Relaxed surfaces of CuGa5Se8 (C2)

Miller indices refer to the conventional cell with roughly a = 12.4 Å, b = 5.5 Å, c = 11.0 Å, beta = 116.3°. A slab's termination, or an adsorbate's site, needn't be the most stable one. Unless it was free, the lattice is the bulk crystal's, which may come from another functional.

A (20-1) slab (2 Cu, 10 Ga and 16 Se atoms), relaxed in r2SCAN with the first 10 atoms held:
28
Lattice="5.4662 0 0 2.7331 9.9074 0 0 0 26.1737" pbc="T T F"
Ga 2.821 9.326 10.905
Se 4.181 1.334 11.346
Se 4.16 4.948 12.053
Ga 5.405 7.049 12.43
Se 4.022 8.896 12.953
Cu 2.732 0.906 13.221
Se 1.289 2.824 13.488
Ga 2.671 4.671 14.012
Se 6.893 6.772 14.388
Se 4.181 0.479 15.095
Se 3.868 2.165 7.246
Cu 5.436 0.704 7.852
Se 4.067 5.92 8.193
Ga 5.084 3.865 8.394
Se 4.267 9.418 8.892
Ga 2.793 1.498 9.418
Se 1.35 3.481 9.967
Ga 2.77 5.538 10.167
Se 6.751 7.414 10.367
Ga 5.578 2.382 15.591
Se 4.027 4.321 16.009
Ga 5.44 6.253 16.368
Se 4.105 8.287 16.466
Ga 2.788 0.418 17.092
Se 1.369 2.229 17.562
Ga 2.287 8.025 18.031
Se 6.916 5.854 18.159
Se 6.765 9.82 19.064

A (100) slab (4 Cu, 20 Ga and 32 Se atoms), relaxed in r2SCAN:
56
Lattice="10.9018 0 0 0 10.9324 0 0 0 25.3191" pbc="T T F"
Ga 4.587 0.833 6.964
Cu 0.031 5.418 8.114
Se 1.258 1.14 8.297
Se 9.352 3.878 8.334
Se 4.263 4.248 8.284
Se 6.808 1.386 8.387
Se 1.549 7.018 8.362
Se 4.042 9.518 8.412
Se 7.321 7.309 8.52
Se 9.019 9.032 8.518
Ga 10.872 2.533 9.745
Ga 2.811 5.412 9.739
Ga 5.49 2.867 9.792
Ga 2.663 10.931 9.815
Ga 10.872 7.983 9.95
Ga 7.989 0.008 9.986
Ga 8.32 5.367 9.98
Ga 5.504 8.401 9.957
Se 1.303 4.112 11.232
Se 9.584 1.23 11.307
Se 4.161 1.323 11.294
Se 4.207 6.745 11.314
Se 6.76 4.167 11.355
Se 1.25 9.603 11.354
Se 9.674 6.639 11.488
Se 6.698 9.674 11.537
Ga 2.729 2.731 12.66
Cu 8.18 2.684 12.66
Cu 8.18 8.134 12.66
Ga 2.729 8.156 12.66
Se 6.686 6.639 13.831
Se 9.662 9.674 13.783
Se 6.776 1.23 14.012
Se 1.297 1.323 14.025
Se 9.6 4.167 13.964
Se 1.251 6.745 14.005
Se 4.208 9.603 13.965
Se 4.156 4.112 14.087
Ga 8.371 0.008 15.333
Ga 8.04 5.367 15.339
Ga 5.488 7.983 15.369
Ga 10.856 8.401 15.362
Ga 10.87 2.867 15.527
Ga 2.796 10.931 15.504
Ga 5.488 2.533 15.574
Ga 2.647 5.412 15.58
Se 9.039 7.309 16.799
Se 7.341 9.032 16.801
Se 9.552 1.386 16.932
Se 1.417 9.518 16.907
Se 4.201 1.14 17.022
Se 7.008 3.878 16.985
Se 1.195 4.248 17.036
Se 3.909 7.018 16.957
Cu 5.428 5.418 17.206
Ga 0.871 0.833 18.355

A (201) slab (3 Cu, 15 Ga and 24 Se atoms), relaxed in r2SCAN with the first 15 atoms held:
42
Lattice="5.4662 0 0 2.7331 14.7256 0 0 0 27.129" pbc="T T F"
Cu 2.732 5.446 11.495
Se 6.761 9.64 11.783
Ga 2.671 14.124 12.054
Se 4.181 3.645 12.169
Se 4.16 12.335 12.899
Ga 2.821 1.923 13.118
Se 1.289 6.277 13.244
Ga 2.696 10.489 13.564
Se 6.755 14.701 13.884
Ga 5.554 4.33 14.011
Se 4.16 8.643 14.23
Se 1.448 2.607 14.96
Ga 2.671 6.855 15.075
Se 6.761 11.338 15.346
Cu 5.465 0.806 15.634
Se 4.234 5.596 7.013
Se 1.601 8.133 7.905
Se 3.846 1.925 8.108
Cu 5.506 9.668 8.309
Ga 3.039 4.158 8.376
Ga 5.503 6.469 8.849
Se 3.907 10.999 9.116
Ga 2.922 0.642 9.754
Se 1.243 4.559 9.8
Ga 2.79 8.909 9.878
Se 6.856 13.306 10.048
Se 4.227 7.239 10.786
Ga 5.379 11.501 10.965
Se 1.206 1.319 11.201
Se 3.966 4.933 15.882
Ga 5.359 9.554 16.24
Se 4.192 13.717 16.297
Se 6.888 7.674 17.042
Se 3.967 1.656 17.309
Ga 5.689 5.621 17.37
Ga 2.854 12.05 17.386
Se 4.003 10.041 18.045
Ga 5.556 14.381 18.247
Ga 5.793 2.011 18.71
Se 1.118 4.275 18.966
Se 6.842 12.599 19.107
Se 1.551 0.615 20.055
